Relaxed structures from a DFT study of these cases:
- 1-hexyne adsorbed on bare Mo(110)
- the reaction BuCCH → C6H9* + H* (by C-H scission; BuCCH = 1-hexyne) on bare Mo(110)

They can include metastable forms and reference structures, such as a clean host or a free molecule. Learned potentials proposed many of the starting structures, and made any amorphous part.

A slab (C6H10Mo64), relaxed in r2SCAN+rVV10 with the first 32 atoms held:
80
Lattice="10.8912 0 0 -3.6304 10.2683 0 0 0 27.5" pbc="T T F"
Mo 0.908 1.284 6
Mo 3.63 1.284 6
Mo 6.353 1.284 6
Mo 9.076 1.284 6
Mo 0 3.851 6
Mo 2.723 3.851 6
Mo 5.446 3.851 6
Mo 8.168 3.851 6
Mo -0.908 6.418 6
Mo 1.815 6.418 6
Mo 4.538 6.418 6
Mo 7.261 6.418 6
Mo -1.815 8.985 6
Mo 0.908 8.985 6
Mo 3.63 8.985 6
Mo 6.353 8.985 6
Mo 0 0 8.223
Mo 2.723 0 8.223
Mo 5.446 0 8.223
Mo 8.168 0 8.223
Mo -0.908 2.567 8.223
Mo 1.815 2.567 8.223
Mo 4.538 2.567 8.223
Mo 7.261 2.567 8.223
Mo -1.815 5.134 8.223
Mo 0.908 5.134 8.223
Mo 3.63 5.134 8.223
Mo 6.353 5.134 8.223
Mo -2.723 7.701 8.223
Mo 0 7.701 8.223
Mo 2.723 7.701 8.223
Mo 5.446 7.701 8.223
Mo 6.353 1.284 10.449
Mo 2.711 3.833 10.438
Mo 8.172 3.847 10.442
Mo -0.911 6.42 10.45
Mo 0.905 8.985 10.445
Mo 6.37 9.004 10.431
Mo 0.908 1.284 10.46
Mo 3.63 1.281 10.461
Mo 9.075 1.283 10.452
Mo 0.003 3.849 10.453
Mo 5.439 3.854 10.469
Mo 1.82 6.411 10.464
Mo 4.538 6.417 10.466
Mo 7.257 6.424 10.464
Mo -1.816 8.983 10.46
Mo 3.633 8.985 10.459
Mo 2.719 0.008 12.586
Mo 8.155 0.008 12.588
Mo -0.904 2.565 12.585
Mo 1.833 2.594 12.584
Mo 4.547 2.555 12.592
Mo 7.256 2.556 12.574
Mo -1.808 5.125 12.565
Mo 0.898 5.144 12.591
Mo 6.36 5.115 12.648
Mo -2.716 7.682 12.618
Mo 0.011 7.694 12.575
Mo 2.701 7.71 12.647
Mo 5.437 7.723 12.621
Mo 1.822 10.262 12.584
Mo 7.245 10.264 12.567
Mo 3.621 5.125 12.66
C 5.151 6.04 14.152
C 3.974 6.838 14.153
H 7.441 7.841 14.708
H 3.567 7.137 15.128
H 6.665 4.908 15.21
C 5.847 5.619 15.435
H 8.449 6.618 15.54
C 7.696 7.397 15.704
H 5.128 5.047 16.032
H -1.717 8.918 16.136
C 6.419 6.779 16.26
H 5.655 7.558 16.368
C -2.638 8.518 16.564
H 7.537 9.339 16.644
H 6.634 6.41 17.268
H -2.419 8.16 17.573

A slab (C6H10Mo64), relaxed in r2SCAN+rVV10 with the first 32 atoms held:
80
Lattice="10.8912 0 0 -3.6304 10.2683 0 0 0 27.5" pbc="T T F"
Mo 0.908 1.284 6
Mo 3.63 1.284 6
Mo 6.353 1.284 6
Mo 9.076 1.284 6
Mo 0 3.851 6
Mo 2.723 3.851 6
Mo 5.446 3.851 6
Mo 8.168 3.851 6
Mo -0.908 6.418 6
Mo 1.815 6.418 6
Mo 4.538 6.418 6
Mo 7.261 6.418 6
Mo -1.815 8.985 6
Mo 0.908 8.985 6
Mo 3.63 8.985 6
Mo 6.353 8.985 6
Mo 0 0 8.223
Mo 2.723 0 8.223
Mo 5.446 0 8.223
Mo 8.168 0 8.223
Mo -0.908 2.567 8.223
Mo 1.815 2.567 8.223
Mo 4.538 2.567 8.223
Mo 7.261 2.567 8.223
Mo -1.815 5.134 8.223
Mo 0.908 5.134 8.223
Mo 3.63 5.134 8.223
Mo 6.353 5.134 8.223
Mo -2.723 7.701 8.223
Mo 0 7.701 8.223
Mo 2.723 7.701 8.223
Mo 5.446 7.701 8.223
Mo -0.013 3.827 10.431
Mo 5.45 3.848 10.443
Mo 7.261 6.418 10.449
Mo -1.817 8.987 10.445
Mo 3.644 9.001 10.438
Mo 0.91 1.285 10.46
Mo 3.627 1.286 10.451
Mo 6.355 1.281 10.453
Mo 9.075 1.283 10.459
Mo 2.715 3.853 10.464
Mo 8.169 3.851 10.451
Mo -0.907 6.415 10.458
Mo 1.816 6.418 10.466
Mo 4.532 6.423 10.47
Mo 0.917 8.983 10.464
Mo 6.355 8.987 10.462
Mo 5.435 0.005 12.592
Mo 10.881 0.001 12.586
Mo -0.91 2.584 12.567
Mo 1.837 2.567 12.62
Mo 4.549 2.565 12.565
Mo 7.266 2.563 12.587
Mo 0.882 5.136 12.62
Mo 3.653 5.133 12.65
Mo 6.365 5.142 12.574
Mo 9.064 5.145 12.589
Mo -2.713 7.697 12.583
Mo -0.015 7.721 12.647
Mo 5.459 7.697 12.593
Mo 4.52 10.243 12.586
Mo -0.898 10.263 12.575
Mo 2.73 7.718 12.661
C 2.373 5.967 14.148
C 1.229 6.811 14.155
H 1.402 3.223 14.694
H 0.812 7.092 15.131
H 3.946 4.901 15.187
C 3.007 5.44 15.423
H 2.897 2.65 15.499
C 1.92 3.113 15.681
H 3.319 6.302 16.025
H 0.944 1.225 16.096
C 2.104 4.515 16.248
H 1.122 4.987 16.372
C 1.049 2.216 16.543
H 0.049 2.639 16.656
H 2.535 4.42 17.25
H 1.482 2.099 17.54

A slab (C6H10Mo64), relaxed in r2SCAN+rVV10 with the first 32 atoms held:
80
Lattice="10.8912 0 0 -3.6304 10.2683 0 0 0 27.5" pbc="T T F"
Mo 0.908 1.284 6
Mo 3.63 1.284 6
Mo 6.353 1.284 6
Mo 9.076 1.284 6
Mo 0 3.851 6
Mo 2.723 3.851 6
Mo 5.446 3.851 6
Mo 8.168 3.851 6
Mo -0.908 6.418 6
Mo 1.815 6.418 6
Mo 4.538 6.418 6
Mo 7.261 6.418 6
Mo -1.815 8.985 6
Mo 0.908 8.985 6
Mo 3.63 8.985 6
Mo 6.353 8.985 6
Mo 0 0 8.223
Mo 2.723 0 8.223
Mo 5.446 0 8.223
Mo 8.168 0 8.223
Mo -0.908 2.567 8.223
Mo 1.815 2.567 8.223
Mo 4.538 2.567 8.223
Mo 7.261 2.567 8.223
Mo -1.815 5.134 8.223
Mo 0.908 5.134 8.223
Mo 3.63 5.134 8.223
Mo 6.353 5.134 8.223
Mo -2.723 7.701 8.223
Mo 0 7.701 8.223
Mo 2.723 7.701 8.223
Mo 5.446 7.701 8.223
Mo 0.893 1.264 10.432
Mo 6.356 1.283 10.443
Mo 8.168 3.851 10.447
Mo -0.91 6.421 10.444
Mo 4.552 6.435 10.436
Mo 0.908 8.984 10.447
Mo 3.624 1.286 10.464
Mo 9.076 1.283 10.455
Mo 0.002 3.846 10.461
Mo 2.722 3.85 10.467
Mo 5.441 3.856 10.465
Mo 1.824 6.417 10.465
Mo 7.261 6.417 10.458
Mo -1.814 8.987 10.458
Mo 3.633 8.983 10.456
Mo 6.353 8.984 10.459
Mo 0.011 0.018 12.58
Mo 1.798 2.551 12.639
Mo 4.551 2.564 12.648
Mo 7.262 2.573 12.574
Mo 9.969 2.577 12.586
Mo -1.81 5.13 12.581
Mo 0.89 5.149 12.639
Mo 6.366 5.126 12.588
Mo 0.009 7.699 12.58
Mo 2.711 7.709 12.588
Mo 5.43 7.676 12.583
Mo 8.162 7.706 12.586
Mo -0.893 10.261 12.59
Mo 1.812 10.266 12.572
Mo 4.545 10.264 12.582
Mo 3.642 5.142 12.658
C 2.146 4.263 14.141
C 3.281 3.405 14.174
H 1.722 4.569 15.106
H 4.919 2.599 15.32
H 3.196 0.854 15.351
H 1.119 2.252 15.527
C 3.868 2.891 15.478
C 3.128 1.686 16.069
H 3.897 3.72 16.197
H -2.591 10.127 16.184
C 1.665 1.915 16.418
C 1.002 0.649 16.94
H 3.67 1.357 16.963
H -0.046 0.819 17.19
H 1.582 2.723 17.155
H 1.507 0.275 17.834

A slab (C6H10Mo64), relaxed in r2SCAN+rVV10 with the first 32 atoms held:
80
Lattice="10.8912 0 0 -3.6304 10.2683 0 0 0 27.5" pbc="T T F"
Mo 0.908 1.284 6
Mo 3.63 1.284 6
Mo 6.353 1.284 6
Mo 9.076 1.284 6
Mo 0 3.851 6
Mo 2.723 3.851 6
Mo 5.446 3.851 6
Mo 8.168 3.851 6
Mo -0.908 6.418 6
Mo 1.815 6.418 6
Mo 4.538 6.418 6
Mo 7.261 6.418 6
Mo -1.815 8.985 6
Mo 0.908 8.985 6
Mo 3.63 8.985 6
Mo 6.353 8.985 6
Mo 0 0 8.223
Mo 2.723 0 8.223
Mo 5.446 0 8.223
Mo 8.168 0 8.223
Mo -0.908 2.567 8.223
Mo 1.815 2.567 8.223
Mo 4.538 2.567 8.223
Mo 7.261 2.567 8.223
Mo -1.815 5.134 8.223
Mo 0.908 5.134 8.223
Mo 3.63 5.134 8.223
Mo 6.353 5.134 8.223
Mo -2.723 7.701 8.223
Mo 0 7.701 8.223
Mo 2.723 7.701 8.223
Mo 5.446 7.701 8.223
Mo 6.353 1.283 10.448
Mo 2.707 3.831 10.432
Mo 8.171 3.85 10.444
Mo -0.906 6.418 10.447
Mo 0.906 8.986 10.445
Mo 6.367 9.002 10.436
Mo 0.907 1.282 10.46
Mo 3.632 1.285 10.458
Mo 9.076 1.282 10.456
Mo 0.001 3.849 10.455
Mo 5.438 3.853 10.464
Mo 1.819 6.413 10.462
Mo 4.538 6.416 10.468
Mo 7.256 6.424 10.466
Mo -1.814 8.984 10.458
Mo 3.64 8.983 10.466
Mo 2.715 0.006 12.583
Mo 8.159 0.007 12.589
Mo -0.898 2.561 12.584
Mo 1.825 2.588 12.581
Mo 4.553 2.559 12.591
Mo 7.256 2.565 12.573
Mo -1.815 5.139 12.574
Mo 0.891 5.144 12.587
Mo 3.613 5.119 12.639
Mo 6.365 5.129 12.649
Mo -2.709 7.692 12.587
Mo 0.007 7.697 12.581
Mo 2.706 7.717 12.641
Mo 7.245 10.245 12.586
Mo 1.822 10.267 12.582
Mo 5.458 7.709 12.66
C 3.962 6.828 14.143
C 5.095 5.968 14.176
H 3.538 7.135 15.108
H 5.005 3.411 15.331
H 6.73 5.156 15.324
H 2.931 4.824 15.525
C 5.678 5.445 15.479
H 2.826 2.418 16.107
C 4.935 4.236 16.058
H 5.701 6.27 16.204
C 3.472 4.46 16.408
C 2.802 3.182 16.891
H 5.477 3.896 16.948
H 1.758 3.353 17.156
H 3.39 5.247 17.167
H 3.311 2.772 17.767

A slab (C6H10Mo64), relaxed in r2SCAN+rVV10 with the first 32 atoms held:
80
Lattice="10.8912 0 0 -3.6304 10.2683 0 0 0 27.5" pbc="T T F"
Mo 0.908 1.284 6
Mo 3.63 1.284 6
Mo 6.353 1.284 6
Mo 9.076 1.284 6
Mo 0 3.851 6
Mo 2.723 3.851 6
Mo 5.446 3.851 6
Mo 8.168 3.851 6
Mo -0.908 6.418 6
Mo 1.815 6.418 6
Mo 4.538 6.418 6
Mo 7.261 6.418 6
Mo -1.815 8.985 6
Mo 0.908 8.985 6
Mo 3.63 8.985 6
Mo 6.353 8.985 6
Mo 0 0 8.223
Mo 2.723 0 8.223
Mo 5.446 0 8.223
Mo 8.168 0 8.223
Mo -0.908 2.567 8.223
Mo 1.815 2.567 8.223
Mo 4.538 2.567 8.223
Mo 7.261 2.567 8.223
Mo -1.815 5.134 8.223
Mo 0.908 5.134 8.223
Mo 3.63 5.134 8.223
Mo 6.353 5.134 8.223
Mo -2.723 7.701 8.223
Mo 0 7.701 8.223
Mo 2.723 7.701 8.223
Mo 5.446 7.701 8.223
Mo 0.892 1.263 10.431
Mo 6.356 1.284 10.443
Mo 8.17 3.849 10.448
Mo -0.91 6.42 10.445
Mo 4.55 6.438 10.436
Mo 0.91 8.984 10.449
Mo 3.623 1.287 10.464
Mo 9.077 1.282 10.452
Mo 0.002 3.847 10.462
Mo 2.724 3.849 10.467
Mo 5.439 3.858 10.465
Mo 1.821 6.417 10.466
Mo 7.26 6.416 10.459
Mo -1.813 8.987 10.46
Mo 3.632 8.984 10.453
Mo 6.353 8.984 10.459
Mo 0.01 0.019 12.58
Mo 1.787 2.555 12.632
Mo 7.277 2.573 12.569
Mo 9.966 2.579 12.591
Mo -1.805 5.132 12.584
Mo 0.891 5.149 12.649
Mo 6.363 5.132 12.583
Mo 0.01 7.697 12.586
Mo 2.706 7.713 12.594
Mo 5.431 7.677 12.583
Mo 8.161 7.706 12.588
Mo -0.9 10.258 12.583
Mo 1.815 10.255 12.572
Mo 4.542 10.264 12.583
Mo 4.558 2.555 12.66
Mo 3.636 5.155 12.652
C 3.287 3.43 14.126
C 2.135 4.252 14.166
H 4.926 2.292 14.935
H 1.732 4.524 15.15
H 2.645 1.16 15.331
C 4.004 2.817 15.302
H 4.394 3.604 15.958
C 3.171 1.791 16.065
H 4.791 0.428 16.381
H 2.388 2.308 16.632
H -0.947 9.458 16.907
C 4.002 0.904 16.979
H 4.511 1.517 17.73
C -0.472 10.1 17.654
H 2.367 0.276 18.261
H 0.133 9.466 18.304

A slab (C6H10Mo64), relaxed in r2SCAN+rVV10 with the first 32 atoms held:
80
Lattice="10.8912 0 0 -3.6304 10.2683 0 0 0 27.5" pbc="T T F"
Mo 0.908 1.284 6
Mo 3.63 1.284 6
Mo 6.353 1.284 6
Mo 9.076 1.284 6
Mo 0 3.851 6
Mo 2.723 3.851 6
Mo 5.446 3.851 6
Mo 8.168 3.851 6
Mo -0.908 6.418 6
Mo 1.815 6.418 6
Mo 4.538 6.418 6
Mo 7.261 6.418 6
Mo -1.815 8.985 6
Mo 0.908 8.985 6
Mo 3.63 8.985 6
Mo 6.353 8.985 6
Mo 0 0 8.223
Mo 2.723 0 8.223
Mo 5.446 0 8.223
Mo 8.168 0 8.223
Mo -0.908 2.567 8.223
Mo 1.815 2.567 8.223
Mo 4.538 2.567 8.223
Mo 7.261 2.567 8.223
Mo -1.815 5.134 8.223
Mo 0.908 5.134 8.223
Mo 3.63 5.134 8.223
Mo 6.353 5.134 8.223
Mo -2.723 7.701 8.223
Mo 0 7.701 8.223
Mo 2.723 7.701 8.223
Mo 5.446 7.701 8.223
Mo 6.352 1.284 10.45
Mo 2.711 3.833 10.439
Mo 8.171 3.847 10.443
Mo 0.904 8.986 10.446
Mo 6.371 9.004 10.43
Mo 0.908 1.284 10.46
Mo 3.629 1.281 10.461
Mo 9.075 1.283 10.452
Mo 0.003 3.85 10.453
Mo 5.439 3.854 10.469
Mo -0.911 6.42 10.45
Mo 1.82 6.41 10.464
Mo 4.538 6.417 10.466
Mo 7.257 6.423 10.464
Mo -1.816 8.981 10.459
Mo 3.633 8.985 10.458
Mo 2.719 0.008 12.586
Mo 8.155 0.007 12.586
Mo -0.902 2.564 12.587
Mo 1.833 2.593 12.585
Mo 4.547 2.555 12.592
Mo 7.257 2.554 12.575
Mo -1.809 5.125 12.566
Mo 0.899 5.143 12.591
Mo 6.36 5.116 12.649
Mo -2.715 7.681 12.621
Mo 0.009 7.695 12.576
Mo 2.701 7.709 12.645
Mo 5.437 7.723 12.618
Mo 1.821 10.261 12.583
Mo 7.245 10.266 12.566
Mo 3.621 5.124 12.662
C 5.152 6.045 14.153
C 3.972 6.84 14.152
H 7.42 7.879 14.693
H 3.565 7.141 15.126
H 6.673 4.929 15.218
C 5.852 5.637 15.438
H 8.445 6.663 15.518
C 7.687 7.436 15.687
H 5.136 5.067 16.042
H -1.734 8.969 16.104
C 6.418 6.809 16.251
H 5.647 7.581 16.358
C -2.649 8.563 16.54
H 7.52 9.379 16.624
H 6.641 6.448 17.261
H -2.421 8.209 17.548

A slab (C6H10Mo64), relaxed in r2SCAN+rVV10 with the first 32 atoms held:
80
Lattice="10.8912 0 0 -3.6304 10.2683 0 0 0 27.5" pbc="T T F"
Mo 0.908 1.284 6
Mo 3.63 1.284 6
Mo 6.353 1.284 6
Mo 9.076 1.284 6
Mo 0 3.851 6
Mo 2.723 3.851 6
Mo 5.446 3.851 6
Mo 8.168 3.851 6
Mo -0.908 6.418 6
Mo 1.815 6.418 6
Mo 4.538 6.418 6
Mo 7.261 6.418 6
Mo -1.815 8.985 6
Mo 0.908 8.985 6
Mo 3.63 8.985 6
Mo 6.353 8.985 6
Mo 0 0 8.223
Mo 2.723 0 8.223
Mo 5.446 0 8.223
Mo 8.168 0 8.223
Mo -0.908 2.567 8.223
Mo 1.815 2.567 8.223
Mo 4.538 2.567 8.223
Mo 7.261 2.567 8.223
Mo -1.815 5.134 8.223
Mo 0.908 5.134 8.223
Mo 3.63 5.134 8.223
Mo 6.353 5.134 8.223
Mo -2.723 7.701 8.223
Mo 0 7.701 8.223
Mo 2.723 7.701 8.223
Mo 5.446 7.701 8.223
Mo 0.886 1.264 10.421
Mo 8.178 3.847 10.446
Mo -0.911 6.421 10.444
Mo 4.548 6.438 10.43
Mo -1.812 8.986 10.449
Mo 0.911 8.979 10.444
Mo 3.63 1.286 10.464
Mo 6.354 1.284 10.453
Mo 9.078 1.287 10.458
Mo 0.003 3.845 10.468
Mo 2.725 3.85 10.457
Mo 5.439 3.855 10.471
Mo 1.82 6.413 10.472
Mo 7.258 6.416 10.451
Mo 3.63 8.985 10.46
Mo 6.352 8.983 10.461
Mo 2.723 -0.001 12.574
Mo 1.814 2.546 12.585
Mo 7.286 2.56 12.612
Mo 9.955 2.58 12.628
Mo 6.349 5.135 12.577
Mo 9.069 5.132 12.569
Mo 3.636 5.155 12.631
Mo 0.009 7.719 12.577
Mo 2.713 7.731 12.596
Mo 5.44 7.678 12.584
Mo 8.166 7.701 12.581
Mo 1.826 10.248 12.618
Mo 4.567 10.241 12.587
Mo -3.611 10.262 12.567
Mo 4.603 2.523 12.742
Mo 0.875 5.171 12.653
H 5.923 1.595 13.763
C 3.26 3.447 13.912
C 2.122 4.218 14.157
H -0.098 2.388 14.68
H 0.697 5.254 15.408
C 1.523 4.534 15.516
C -0.289 2.712 15.735
H -1.063 3.486 15.703
H 9.188 1.111 16.093
H 2.291 5.044 16.107
H 1.796 2.523 16.247
C 1.016 3.294 16.264
H -0.026 0.686 16.445
C 10.127 1.49 16.5
H 0.864 3.565 17.315
H 9.969 1.731 17.555
